Relaxed structures from a DFT study of gaseous InCl2(dmae); name: dichloro(2-dimethylaminoethoxo)indium

They can include metastable forms and fragments. An ion may have rearranged or come apart. Learned potentials proposed many of the starting structures.

The neutral form of InCl2(dmae) (4 C, 2 Cl, 10 H, 1 In, 1 N and 1 O atoms, singlet), relaxed in ωB97X-D3(BJ):
19
pbc="F F F"
In -0.046 2.029 0.072
Cl -1.916 2.722 1.261
Cl 1.996 2.872 0.79
O -0.216 1.527 -1.864
C -0.289 0.141 -2.049
C 0.492 -0.63 -0.978
N 0.086 -0.21 0.388
C 1.092 -0.591 1.393
C -1.238 -0.745 0.753
H -1.342 -0.208 -2.068
H 0.147 -0.131 -3.028
H 0.368 -1.722 -1.09
H 1.562 -0.389 -1.081
H 1.206 -1.688 1.434
H 0.777 -0.225 2.381
H 2.056 -0.129 1.144
H -1.531 -0.354 1.736
H -1.991 -0.421 0.022
H -1.212 -1.848 0.784

The cation of InCl2(dmae) (4 C, 2 Cl, 10 H, 1 In, 1 N and 1 O atoms, charge +1, doublet), relaxed in ωB97X-D3(BJ):
19
pbc="F F F"
In -0.377 2.237 -2.681
Cl -1.424 4.175 -2.187
Cl 0.556 1.352 -4.552
O -0.182 1.001 -1.115
C 0.394 -0.263 -1.235
C 1.09 -0.638 0.104
N 0.126 -0.623 1.174
C -0.081 0.599 1.909
C -0.8 -1.72 1.339
H -0.362 -1.036 -1.47
H 1.18 -0.327 -2.01
H 1.52 -1.648 0.022
H 1.875 0.097 0.326
H -0.827 0.454 2.7
H -0.42 1.357 1.175
H 0.878 0.94 2.33
H -0.854 -1.989 2.407
H -1.805 -1.386 1.023
H -0.485 -2.583 0.742

The anion of InCl2(dmae) (4 C, 2 Cl, 10 H, 1 In, 1 N and 1 O atoms, charge -1, doublet), relaxed in ωB97X-D3(BJ):
19
pbc="F F F"
In 0.408 1.34 1.817
Cl -1.024 3.201 0.786
Cl -0.983 -0.23 3.194
O 2.107 0.277 1.116
C 1.92 -0.79 0.256
C 0.438 -1.13 0.036
N -0.346 0.095 -0.157
C 0.061 0.82 -1.361
C -1.782 -0.172 -0.176
H 2.405 -1.717 0.639
H 2.394 -0.597 -0.736
H 0.036 -1.625 0.933
H 0.317 -1.815 -0.831
H -0.052 0.183 -2.264
H 1.109 1.136 -1.273
H -0.558 1.72 -1.461
H -2.321 0.786 -0.211
H -2.065 -0.695 0.747
H -2.062 -0.787 -1.056

The neutral form of InCl(dmae) (4 C, 1 Cl, 10 H, 1 In, 1 N and 1 O atoms, doublet), relaxed in ωB97X-D3(BJ):
18
pbc="F F F"
In 0.181 2.237 0.42
Cl -1.61 3.019 -0.947
O 1.778 1.584 -0.665
C 1.761 0.219 -0.961
C 0.349 -0.378 -0.923
N -0.348 -0.042 0.338
C 0.245 -0.729 1.493
C -1.787 -0.322 0.245
H 2.426 -0.351 -0.279
H 2.153 0.048 -1.982
H -0.245 0.06 -1.739
H 0.377 -1.476 -1.06
H 1.302 -0.452 1.598
H 0.173 -1.827 1.379
H -0.286 -0.431 2.408
H -1.967 -1.401 0.086
H -2.283 -0.011 1.175
H -2.218 0.251 -0.586

The cation of InCl(dmae) (4 C, 1 Cl, 10 H, 1 In, 1 N and 1 O atoms, charge +1, singlet), relaxed in ωB97X-D3(BJ):
18
pbc="F F F"
In 0.032 2.095 -0.061
Cl -1.342 3.619 0.818
O 1.61 1.561 -1.059
C 1.791 0.149 -1.043
C 0.46 -0.603 -0.935
N -0.379 -0.062 0.175
C 0.124 -0.499 1.502
C -1.806 -0.431 0.018
H 2.474 -0.132 -0.222
H 2.275 -0.146 -1.987
H -0.11 -0.464 -1.867
H 0.624 -1.682 -0.788
H 1.177 -0.209 1.626
H 0.048 -1.595 1.593
H -0.479 -0.034 2.295
H -1.923 -1.525 0.064
H -2.394 0.029 0.824
H -2.18 -0.073 -0.952

The anion of InCl(dmae) (4 C, 1 Cl, 10 H, 1 In, 1 N and 1 O atoms, charge -1, singlet), relaxed in ωB97X-D3(BJ):
18
pbc="F F F"
In -0.179 2.607 0.486
Cl -2.572 1.826 1.342
O -0.308 1.849 -1.522
C -0.447 0.518 -1.848
C -0.667 -0.396 -0.631
N 0.264 -0.101 0.459
C 1.652 -0.316 0.095
C -0.098 -0.791 1.684
H 0.44 0.143 -2.418
H -1.317 0.336 -2.524
H -1.677 -0.222 -0.233
H -0.585 -1.466 -0.939
H 1.92 0.329 -0.753
H 1.855 -1.376 -0.182
H 2.301 -0.05 0.945
H -0.028 -1.898 1.578
H 0.573 -0.478 2.5
H -1.126 -0.514 1.96
